Relaxed structures from a DFT study of these cases:
- interstitial O in RhSi (Pnma)
- a neutral Rh vacancy in RhSi (Pnma)
- O trapped at a vacancy of Rh in RhSi (Pnma)
- a neutral Si vacancy in RhSi (Pnma)
- O trapped at a vacancy of Si in RhSi (Pnma)
- O migration by the interstitial mechanism in RhSi (Pnma)

They can include metastable forms, forms that only their symmetry keeps from distorting, and reference structures, such as a clean host or a free molecule. Many lattices were held, and may come from another functional. Learned potentials proposed many of the starting structures, and made any amorphous part.

A supercell (1 O, 48 Rh and 48 Si atoms), relaxed in r2SCAN:
97
Lattice="0 9.2835 6.3852 0 -9.2835 6.3852 11.102 0 -6.3852" pbc="T T T"
Si 10.033 -0.774 -3.546
Si 10.096 2.334 -3.526
Si 6.534 0.821 -2.766
Rh 8.307 -3.97 -1.868
Rh 8.3 -0.774 -1.882
Rh 8.306 2.423 -1.867
Rh 11.09 -6.987 -1.309
Rh 11.092 -3.888 -1.295
Rh 5.548 -0.773 -1.306
Rh 11.072 -0.774 -1.295
Rh 11.092 2.339 -1.294
Rh 5.52 2.389 -1.28
Rh 11.09 5.441 -1.309
Si 9.363 -5.445 -0.35
Si 3.796 -2.313 -0.383
Si 9.329 -2.348 -0.394
Si 3.796 0.767 -0.384
Si 9.328 0.8 -0.394
Si 9.363 3.898 -0.35
Si 9.374 6.971 -0.303
Si 7.298 -3.901 0.34
Si 1.747 -0.773 0.319
Si 7.298 2.355 0.341
Si 7.328 -0.774 0.375
Si 7.313 5.419 0.368
Rh 5.557 -5.366 1.3
Rh 5.557 -2.313 1.283
Rh 0.005 0.751 1.294
Rh 5.556 0.767 1.283
Rh 5.556 3.82 1.301
Rh 8.336 -2.417 1.85
Rh 8.335 0.868 1.849
Rh 8.346 -5.41 1.909
Rh 2.777 -2.307 1.889
Rh 2.777 0.76 1.889
Rh 2.781 3.84 1.9
Rh 8.346 3.863 1.909
Rh 8.311 -8.379 2.055
Rh 8.312 6.833 2.055
Si 10.102 -0.774 2.688
Si 10.091 -3.877 2.824
Si 4.518 -3.837 2.829
Si 4.511 -0.774 2.827
Si 4.518 2.29 2.83
Si 10.09 2.329 2.823
Si 4.509 -6.888 2.873
Si 4.509 5.342 2.873
Si 10.097 5.402 2.858
Si 6.571 -2.317 3.52
Si 6.571 0.77 3.52
Si 1.019 -5.419 3.556
Si 6.571 -5.371 3.554
Si 1.01 -2.314 3.559
Si 1.01 0.766 3.559
Si 6.571 3.824 3.554
Si 1.02 3.871 3.557
Si 6.534 6.916 3.619
Rh 8.3 -0.773 4.163
Rh 2.751 -6.956 4.486
Rh 2.761 -3.858 4.484
Rh 8.326 -3.807 4.519
Rh 2.737 -0.775 4.474
Rh 2.761 2.31 4.484
Rh 8.326 2.26 4.518
Rh 2.751 5.411 4.487
Rh 2.786 8.511 4.454
Rh 11.09 -0.774 5.017
Rh 5.545 -3.83 5.082
Rh 5.512 -0.774 5.107
Rh 5.545 2.283 5.082
Rh 5.52 5.349 5.104
Si 3.785 -5.4 6.028
Si 3.785 -2.315 6.018
Si 3.785 0.766 6.018
Si 3.786 3.854 6.027
Si 9.374 0.765 6.082
O 8.382 -0.774 6.203
Si 1.753 -6.981 6.738
Si 1.761 -3.887 6.743
Si 1.761 2.339 6.743
Si 1.754 5.434 6.738
Si 1.748 -0.774 6.753
Si 7.313 2.318 6.753
Si 6.986 -0.773 7.22
Rh 0.013 -2.365 7.646
Rh 0.013 0.817 7.646
Rh 0.018 -5.448 7.676
Rh 5.532 -2.495 7.691
Rh 5.532 0.948 7.691
Rh 0.018 3.901 7.675
Rh 0.005 6.985 7.678
Rh 2.787 -2.345 8.267
Rh 2.787 0.797 8.266
Rh 2.781 3.897 8.285
Si 4.553 -0.773 9.16
Si 1.029 -2.321 9.905
Si 1.029 0.774 9.905

A supercell (1 O, 48 Rh and 48 Si atoms), relaxed in r2SCAN:
97
Lattice="0 9.2835 6.3852 0 -9.2835 6.3852 11.102 0 -6.3852" pbc="T T T"
Si 10.077 -0.773 -3.535
Si 10.09 2.303 -3.536
Si 6.558 0.778 -2.815
Rh 8.308 -3.895 -1.893
Rh 8.311 -0.773 -1.891
Rh 8.307 2.35 -1.894
Rh 11.083 -6.954 -1.287
Rh 11.091 -3.882 -1.298
Rh 5.538 -0.773 -1.293
Rh 11.076 -0.774 -1.252
Rh 5.519 2.338 -1.306
Rh 11.091 2.336 -1.297
Rh 11.083 5.409 -1.287
Si 9.347 -5.44 -0.373
Si 3.793 -2.317 -0.367
Si 9.335 -2.34 -0.387
Si 3.793 0.772 -0.367
Si 9.335 0.794 -0.388
Si 9.347 3.895 -0.372
Si 9.365 6.95 -0.315
Si 7.255 -3.959 0.306
Si 7.255 2.414 0.306
Si 1.765 -0.773 0.353
Si 7.297 -0.772 0.374
Si 7.286 5.442 0.359
Rh 5.552 -5.436 1.284
Rh 5.558 -2.315 1.294
Rh 0.018 0.757 1.302
Rh 5.557 0.77 1.294
Rh 5.552 3.891 1.285
Rh 8.328 -2.614 1.82
Rh 8.328 1.067 1.82
Rh 8.336 -8.475 1.938
Rh 8.336 -5.45 1.896
Rh 2.784 -2.313 1.899
Rh 2.783 0.767 1.899
Rh 2.789 3.857 1.899
Rh 8.336 3.905 1.897
Rh 8.337 6.931 1.938
O 8.885 -0.774 2.683
Si 10.524 -0.773 2.702
Si 4.529 -6.969 2.825
Si 4.521 -3.872 2.814
Si 4.525 -0.773 2.821
Si 4.521 2.326 2.814
Si 4.529 5.425 2.825
Si 10.09 5.436 2.849
Si 10.083 -3.944 2.859
Si 10.082 2.399 2.859
Si 6.527 -2.369 3.538
Si 6.526 0.824 3.539
Si 1.029 -5.394 3.553
Si 6.556 -5.404 3.551
Si 1.02 -2.313 3.573
Si 1.02 0.767 3.574
Si 1.029 3.849 3.554
Si 6.556 3.859 3.551
Si 6.558 6.961 3.569
Rh 2.764 -6.945 4.485
Rh 2.763 -3.861 4.482
Rh 8.289 -3.812 4.485
Rh 2.749 -0.773 4.487
Rh 2.762 2.315 4.482
Rh 8.289 2.266 4.484
Rh 2.764 5.401 4.486
Rh 2.769 8.512 4.483
Rh 8.312 -0.772 4.681
Rh 5.522 -3.867 5.092
Rh 5.531 -0.773 5.052
Rh 5.521 2.322 5.092
Rh 5.52 5.4 5.079
Si 3.789 -5.408 6.022
Si 3.787 -2.309 6.019
Si 3.787 0.763 6.019
Si 3.789 3.863 6.021
Si 9.365 0.789 6.071
Si 1.765 -6.973 6.749
Si 1.78 -3.902 6.731
Si 7.286 2.296 6.744
Si 1.78 2.356 6.731
Si 1.765 5.428 6.748
Si 1.73 -0.773 6.777
Si 7.297 -0.772 6.8
Rh 0.02 -2.483 7.65
Rh 0.015 -5.471 7.68
Rh 5.558 -2.307 7.671
Rh 5.557 0.761 7.672
Rh 0.02 0.938 7.65
Rh 0.015 3.926 7.679
Rh 0.019 6.98 7.686
Rh 2.787 -2.338 8.277
Rh 2.787 0.793 8.276
Rh 2.789 3.882 8.284
Si 4.524 -0.773 9.215
Si 1.06 -2.392 9.958
Si 1.06 0.848 9.958
Rh 0.004 -0.772 11.434

A supercell (1 O, 47 Rh and 48 Si atoms), relaxed in r2SCAN:
96
Lattice="0 9.2835 6.3852 0 -9.2835 6.3852 11.102 0 -6.3852" pbc="T T T"
O 11.044 0.775 -3.895
Si 10.055 -0.68 -3.66
Si 10.056 2.228 -3.658
Si 6.528 0.774 -2.834
Rh 8.316 -3.864 -1.905
Rh 8.324 -0.753 -1.932
Rh 8.324 2.301 -1.932
Rh 11.086 -3.865 -1.292
Rh 5.54 -0.788 -1.3
Rh 5.539 2.334 -1.3
Rh 11.086 5.412 -1.292
Rh 11.078 -6.978 -1.233
Si 9.346 -5.434 -0.365
Si 3.779 -2.296 -0.351
Si 9.356 -2.304 -0.376
Si 9.38 0.774 -0.377
Si 9.357 3.851 -0.375
Si 9.345 6.98 -0.364
Si 3.812 0.773 -0.348
Si 7.327 -0.768 0.338
Si 7.326 2.316 0.337
Si 7.312 -3.866 0.352
Si 1.705 -0.706 0.416
Si 7.311 5.413 0.352
Rh 5.56 -5.409 1.291
Rh 5.57 -2.321 1.288
Rh 5.635 0.774 1.269
Rh 5.569 3.868 1.288
Rh 8.224 -8.51 1.865
Rh 8.337 -5.417 1.879
Rh 2.784 -2.292 1.901
Rh 8.343 -2.318 1.886
Rh 2.902 0.773 1.902
Rh 8.367 0.775 1.887
Rh 2.784 3.838 1.9
Rh 8.343 3.865 1.887
Rh 8.337 6.963 1.88
Si 4.514 -6.964 2.825
Si 4.527 -3.858 2.83
Si 10.08 -3.862 2.833
Si 4.569 -0.773 2.826
Si 10.081 -0.76 2.841
Si 4.569 2.32 2.826
Si 10.081 2.306 2.842
Si 4.526 5.404 2.831
Si 10.08 5.409 2.834
Si 6.577 -5.421 3.543
Si 0.986 -2.29 3.541
Si 6.585 0.774 3.547
Si 0.987 3.837 3.54
Si 6.577 6.967 3.543
Si 1.025 -5.424 3.571
Si 6.583 -2.327 3.552
Si 6.583 3.873 3.552
Si 1.203 0.774 3.682
Rh 2.752 -6.976 4.49
Rh 2.755 -3.895 4.493
Rh 8.316 -3.873 4.48
Rh 2.79 -0.836 4.483
Rh 8.316 -0.759 4.481
Rh 8.315 2.305 4.481
Rh 2.79 2.383 4.483
Rh 2.754 5.442 4.493
Rh 2.753 8.521 4.491
Rh 5.537 -3.882 5.084
Rh 0.013 -0.779 5.128
Rh 5.537 -0.792 5.078
Rh 0.013 2.327 5.129
Rh 5.536 2.338 5.079
Rh 5.536 5.428 5.085
Rh 11.079 -0.762 5.151
Si 3.779 -5.441 6.034
Si 3.798 -2.353 6.038
Si 3.772 0.773 5.998
Si 3.797 3.899 6.038
Si 9.376 0.773 6.095
Si 7.282 -0.771 6.732
Si 7.282 2.318 6.731
Si 1.704 -7.032 6.801
Si 1.754 -3.885 6.754
Si 1.769 -0.785 6.755
Si 1.768 2.331 6.756
Si 1.753 5.431 6.755
Rh 0.004 -5.397 7.688
Rh 0.017 -2.317 7.704
Rh 5.56 -2.328 7.676
Rh 0.02 0.773 7.696
Rh 5.487 0.774 7.664
Rh 0.016 3.863 7.706
Rh 0.004 6.943 7.688
Rh 2.788 -2.344 8.292
Rh 2.758 0.772 8.281
Rh 2.788 3.89 8.291
Si 4.514 -0.773 9.21
Si 1.024 -2.314 9.955
Si 1.008 0.773 9.959

A supercell (1 O, 47 Rh and 48 Si atoms), relaxed in r2SCAN:
96
Lattice="0 9.2835 6.3852 0 -9.2835 6.3852 11.102 0 -6.3852" pbc="T T T"
O 10.366 0.774 -4.19
Si 10.137 -0.815 -3.549
Si 10.136 2.363 -3.549
Si 6.544 0.774 -2.847
Rh 8.316 -3.857 -1.912
Rh 8.322 -0.767 -1.936
Rh 8.32 2.315 -1.936
Rh 11.088 -3.898 -1.297
Rh 5.536 -0.766 -1.294
Rh 5.535 2.313 -1.294
Rh 11.087 5.446 -1.297
Rh 11.063 -6.982 -1.24
Si 9.344 -5.428 -0.363
Si 9.349 -2.32 -0.376
Si 9.355 0.774 -0.391
Si 9.349 3.867 -0.376
Si 9.344 6.975 -0.362
Si 3.774 -2.272 -0.338
Si 3.772 0.774 -0.325
Si 7.309 -0.768 0.346
Si 7.308 2.315 0.347
Si 7.313 -3.869 0.353
Si 1.664 -0.712 0.448
Si 7.313 5.416 0.353
Rh 5.569 -5.413 1.296
Rh 5.562 -2.326 1.291
Rh 5.569 0.773 1.293
Rh 5.562 3.873 1.291
Rh 8.256 -8.509 1.792
Rh 8.352 -5.432 1.884
Rh 2.785 -2.314 1.908
Rh 8.336 -2.321 1.872
Rh 8.338 0.773 1.883
Rh 2.785 3.862 1.907
Rh 8.335 3.869 1.873
Rh 8.352 6.979 1.885
Rh 2.782 0.774 1.954
Si 4.512 -6.967 2.828
Si 4.528 -3.87 2.835
Si 10.079 -3.832 2.824
Si 4.556 -0.785 2.829
Si 10.076 -0.758 2.817
Si 4.556 2.332 2.829
Si 10.076 2.304 2.817
Si 4.528 5.417 2.835
Si 10.079 5.379 2.824
Si 6.575 -5.432 3.543
Si 1.025 -2.364 3.547
Si 6.565 -2.348 3.544
Si 1.025 3.911 3.547
Si 6.564 3.895 3.544
Si 6.575 6.98 3.543
Si 1.019 -5.448 3.56
Si 6.567 0.773 3.564
Si 1.29 0.774 3.806
Rh 8.302 -0.817 4.437
Rh 8.302 2.363 4.435
Rh 2.746 -6.988 4.495
Rh 2.764 -3.937 4.5
Rh 8.316 -3.879 4.473
Rh 2.808 -0.913 4.501
Rh 2.807 2.46 4.5
Rh 2.763 5.484 4.5
Rh 2.747 8.535 4.496
Rh 5.541 -3.904 5.09
Rh 0.02 -0.795 5.058
Rh 5.544 -0.804 5.084
Rh 11.064 -0.755 5.145
Rh 0.019 2.343 5.059
Rh 5.543 2.35 5.084
Rh 5.541 5.451 5.09
Si 9.289 0.774 5.919
Si 3.774 -5.465 6.047
Si 3.785 0.773 5.968
Si 3.811 -2.388 6.054
Si 3.81 3.935 6.054
Si 1.78 -0.789 6.744
Si 7.298 -0.795 6.713
Si 1.779 2.336 6.744
Si 7.297 2.342 6.713
Si 1.664 -7.024 6.833
Si 1.755 -3.88 6.753
Si 1.755 5.428 6.753
Rh 0.008 -5.381 7.684
Rh 0.015 -2.295 7.674
Rh 5.57 -2.322 7.681
Rh 0.011 0.774 7.658
Rh 5.532 0.774 7.674
Rh 0.015 3.841 7.674
Rh 0.009 6.93 7.684
Rh 2.789 -2.334 8.294
Rh 2.769 0.773 8.267
Rh 2.789 3.881 8.293
Si 4.513 -0.769 9.213
Si 1.019 -2.288 9.945
Si 1.001 0.773 9.945

A supercell (1 O, 48 Rh and 47 Si atoms), relaxed in r2SCAN:
96
Lattice="0 9.2835 6.3852 0 -9.2835 6.3852 11.102 0 -6.3852" pbc="T T T"
Si 10.069 -0.723 -3.545
Si 10.128 2.442 -3.472
Si 6.575 0.786 -2.837
Rh 8.321 -3.837 -1.925
Rh 8.31 -0.749 -1.899
Rh 8.31 2.338 -1.899
Rh 11.09 -7.045 -1.333
Rh 11.09 -3.788 -1.333
Rh 5.54 -0.768 -1.292
Rh 11.087 -0.765 -1.293
Rh 5.539 2.329 -1.298
Rh 11.045 2.245 -1.161
Rh 11.046 5.489 -1.161
Si 9.344 -5.416 -0.465
Si 9.344 -2.313 -0.36
Si 3.804 0.78 -0.367
Si 3.816 -2.3 -0.35
Si 9.346 0.771 -0.348
Si 9.362 3.867 -0.342
Si 9.345 6.963 -0.348
Si 7.305 -3.874 0.337
Si 7.306 -0.787 0.371
Si 1.761 -0.732 0.365
Si 7.304 2.325 0.369
Si 7.305 5.409 0.369
Rh 5.55 -5.417 1.271
Rh 5.573 -2.322 1.294
Rh 5.562 0.794 1.299
Rh 0.014 0.86 1.335
Rh 5.577 3.867 1.301
Rh 8.358 -5.417 1.848
Rh 2.793 3.868 1.8
Rh 8.349 -8.476 1.888
Rh 8.348 -2.358 1.889
Rh 2.795 -2.289 1.892
Rh 2.79 0.822 1.911
Rh 8.338 0.753 1.892
Rh 8.356 3.866 1.899
Rh 8.338 6.982 1.893
Si 4.53 -6.958 2.818
Si 4.53 -3.875 2.818
Si 4.536 -0.764 2.827
Si 10.069 -0.826 2.84
Si 10.1 2.288 2.8
Si 10.099 5.446 2.8
Si 10.128 -3.993 2.913
Si 4.496 2.34 2.853
Si 4.497 5.395 2.854
O 0.087 3.866 3.213
Si 6.575 -5.417 3.521
Si 1.029 -2.286 3.534
Si 6.574 -2.335 3.549
Si 0.997 -5.416 3.565
Si 1.018 0.833 3.578
Si 6.564 0.774 3.554
Si 6.583 3.867 3.553
Si 6.564 6.961 3.554
Rh 2.764 -6.971 4.478
Rh 2.764 -3.862 4.479
Rh 8.31 -3.888 4.487
Rh 2.761 -0.781 4.486
Rh 8.309 -0.8 4.486
Rh 8.32 2.289 4.461
Rh 2.761 8.514 4.486
Rh 2.757 2.205 4.553
Rh 2.759 5.531 4.555
Rh 5.54 -3.88 5.087
Rh 5.54 -0.781 5.093
Rh 11.086 -0.785 5.092
Rh 5.544 2.329 5.083
Rh 5.546 5.406 5.083
Si 3.81 -5.417 6.014
Si 3.805 -2.33 6.018
Si 3.815 0.752 6.034
Si 9.344 0.764 6.024
Si 3.749 3.867 5.984
Si 1.752 -6.975 6.702
Si 1.752 -3.857 6.702
Si 7.305 2.324 6.721
Si 1.761 -0.818 6.751
Si 7.306 -0.763 6.756
Si 1.756 2.328 6.78
Si 1.756 5.406 6.781
Rh 0.028 -5.417 7.45
Rh 0.014 -2.409 7.72
Rh 5.563 -2.343 7.684
Rh 0.017 0.664 7.702
Rh 5.572 0.772 7.678
Rh 0.02 3.867 7.686
Rh 0.016 7.07 7.702
Rh 2.79 -2.372 8.297
Rh 2.795 0.741 8.276
Rh 2.782 3.867 8.298
Si 4.536 -0.785 9.212
Si 1.029 0.736 9.919
Si 1.019 -2.384 9.964
